Relaxed structures: P63/mmc Cd(0001) on Fm-3m Al(111)

12 cells of Cd(0001) on 13 of Al(111), with [01-10] along [3-41]; the film is strained by −1.8% and −1.8% in the plane and +4.1% along its normal. The learned potential PET-MAD placed the film on the substrate, for up to three pairs of terminations. DFT then relaxed up to 6 Å on each side of the interface, with the rest of the substrate held and the rest of the film rigid, and the same atoms of each slab alone.

The interface (Al78Cd60), relaxed in r2SCAN+rVV10:
138
Lattice="-2.8127 9.7434 0 -7.0317 -7.3076 0 0 0 40.32" pbc="T T F"
Al -7.033 -4.069 7.355
Al -4.221 -4.069 7.355
Al -8.44 -1.633 7.355
Al -5.627 -1.633 7.355
Al -2.814 -1.633 7.355
Al -7.033 0.803 7.355
Al -4.221 0.803 7.355
Al -1.408 0.803 7.355
Al -8.44 3.239 7.355
Al -5.627 3.239 7.355
Al -2.814 3.239 7.355
Al -4.221 5.675 7.355
Al -2.814 8.111 7.355
Al -7.03 -5.688 9.673
Al -5.624 -3.252 9.673
Al -7.03 -0.816 9.673
Al -4.217 -0.816 9.673
Al -1.405 -0.816 9.673
Al -8.436 1.62 9.673
Al -5.624 1.62 9.673
Al -2.811 1.62 9.673
Al -7.03 4.056 9.673
Al -4.217 4.056 9.673
Al -1.405 4.056 9.673
Al -5.624 6.492 9.673
Al -2.811 6.492 9.673
Al -5.625 -4.872 11.969
Al -7.032 -2.436 11.969
Al -4.219 -2.436 11.969
Al -8.438 0 11.969
Al -5.625 0 11.969
Al -2.813 0 11.969
Al 0 0 11.969
Al -7.032 2.436 11.969
Al -4.219 2.436 11.969
Al -1.406 2.436 11.969
Al -5.625 4.872 11.969
Al -2.813 4.872 11.969
Al -4.219 7.308 11.969
Al -7.032 -4.06 14.266
Al -4.219 -4.06 14.266
Al -8.438 -1.624 14.266
Al -5.625 -1.624 14.266
Al -2.813 -1.624 14.266
Al -7.032 0.812 14.266
Al -4.219 0.812 14.266
Al -1.406 0.812 14.266
Al -8.438 3.248 14.266
Al -5.625 3.248 14.266
Al -2.813 3.248 14.266
Al -4.219 5.684 14.266
Al -2.813 8.12 14.266
Al -4.221 -0.805 16.541
Al -1.4 -0.803 16.539
Al -8.435 1.643 16.548
Al -5.629 1.631 16.546
Al -2.812 1.623 16.547
Al -7.024 4.078 16.544
Al -4.218 4.06 16.535
Al -5.619 6.506 16.533
Al -2.813 6.503 16.541
Al -7.026 -5.666 16.557
Al -5.628 -3.226 16.555
Al -7.039 -0.795 16.554
Al -1.411 4.067 16.559
Al -5.667 4.916 18.846
Al -4.25 7.327 18.835
Al -5.64 -4.835 18.876
Al -7.058 -2.405 18.894
Al -4.233 -2.381 18.86
Al -8.48 -0.006 18.873
Al -5.642 0.034 18.892
Al -2.818 0.019 18.854
Al -0.01 -0.006 18.856
Al -1.417 2.436 18.886
Al -7.068 2.454 18.888
Al -4.249 2.458 18.871
Al -2.864 4.877 18.86
Cd -7.038 -3.93 21.47
Cd -5.631 1.769 21.509
Cd -2.832 2.621 21.536
Cd -7.744 3.788 21.549
Cd -6.324 -1.094 21.563
Cd -0.795 0.564 21.602
Cd -8.475 1.01 21.617
Cd -2.077 5.492 21.595
Cd -4.208 -3.159 21.682
Cd -3.564 -0.294 21.683
Cd -4.878 4.634 21.659
Cd -4.236 7.469 21.816
Cd -7.281 2.184 24.423
Cd -4.467 2.986 24.446
Cd -1.652 3.802 24.439
Cd -6.58 -5.527 24.458
Cd -5.885 -2.694 24.454
Cd -7.984 -0.659 24.47
Cd -5.186 0.152 24.467
Cd -2.367 0.968 24.49
Cd -6.578 5.015 24.507
Cd -3.756 5.829 24.544
Cd -3.06 8.69 24.534
Cd -3.076 -1.878 24.565
Cd -7.068 -3.903 27.34
Cd -4.255 -3.091 27.34
Cd -6.365 -1.062 27.34
Cd -3.552 -0.25 27.34
Cd -0.739 0.562 27.34
Cd -8.474 0.968 27.34
Cd -5.661 1.78 27.34
Cd -2.849 2.592 27.34
Cd -7.771 3.81 27.34
Cd -4.958 4.622 27.34
Cd -2.146 5.434 27.34
Cd -4.255 7.464 27.34
Cd -6.599 -5.529 30.206
Cd -5.896 -2.687 30.206
Cd -3.083 -1.875 30.206
Cd -8.005 -0.657 30.206
Cd -5.192 0.155 30.206
Cd -2.38 0.967 30.206
Cd -7.302 2.185 30.206
Cd -4.489 2.997 30.206
Cd -1.677 3.809 30.206
Cd -6.599 5.027 30.206
Cd -3.786 5.839 30.206
Cd -3.083 8.681 30.206
Cd -7.068 -3.904 33.097
Cd -4.256 -3.092 33.097
Cd -6.365 -1.062 33.097
Cd -3.552 -0.251 33.097
Cd -0.74 0.561 33.097
Cd -8.475 0.967 33.097
Cd -5.662 1.779 33.097
Cd -2.849 2.591 33.097
Cd -7.771 3.809 33.097
Cd -4.959 4.621 33.097
Cd -2.146 5.433 33.097
Cd -4.256 7.463 33.097

The strained slab of P63/mmc Cd(0001) alone (Cd60), relaxed in r2SCAN+rVV10:
60
Lattice="-2.8127 9.7434 0 -7.0317 -7.3076 0 0 0 25.6" pbc="T T F"
Cd -0.729 0.541 7.046
Cd -5.654 1.758 7.047
Cd -7.058 -3.926 7.056
Cd -4.248 -3.11 7.082
Cd -6.354 -1.083 7.072
Cd -3.541 -0.267 7.11
Cd -8.465 0.945 7.056
Cd -2.839 2.572 7.09
Cd -4.949 4.608 7.061
Cd -2.136 5.412 7.098
Cd -4.246 7.445 7.06
Cd -7.764 3.788 7.152
Cd -7.984 -0.657 9.945
Cd -6.583 -5.529 9.975
Cd -5.876 -2.688 9.972
Cd -3.061 -1.877 9.963
Cd -5.175 0.156 9.962
Cd -2.358 0.962 9.96
Cd -7.283 2.182 9.962
Cd -4.469 2.996 9.968
Cd -1.654 3.805 9.957
Cd -6.574 5.025 9.958
Cd -3.765 5.838 9.969
Cd -3.064 8.677 9.959
Cd -7.048 -3.912 12.797
Cd -4.235 -3.1 12.797
Cd -6.345 -1.071 12.797
Cd -3.532 -0.258 12.797
Cd -0.719 0.553 12.797
Cd -8.454 0.959 12.797
Cd -5.641 1.771 12.797
Cd -2.829 2.583 12.797
Cd -7.751 3.801 12.797
Cd -4.938 4.613 12.797
Cd -2.125 5.425 12.797
Cd -4.235 7.455 12.797
Cd -6.579 -5.538 15.662
Cd -5.876 -2.696 15.662
Cd -3.063 -1.884 15.662
Cd -7.985 -0.666 15.662
Cd -5.172 0.146 15.662
Cd -2.36 0.958 15.662
Cd -7.282 2.176 15.662
Cd -4.469 2.988 15.662
Cd -1.657 3.8 15.662
Cd -6.579 5.018 15.662
Cd -3.766 5.83 15.662
Cd -3.063 8.672 15.662
Cd -7.048 -3.913 18.554
Cd -4.235 -3.101 18.554
Cd -6.345 -1.071 18.554
Cd -3.532 -0.259 18.554
Cd -0.72 0.553 18.554
Cd -8.454 0.959 18.554
Cd -5.642 1.77 18.554
Cd -2.829 2.582 18.554
Cd -7.751 3.8 18.554
Cd -4.939 4.612 18.554
Cd -2.126 5.424 18.554
Cd -4.236 7.454 18.554
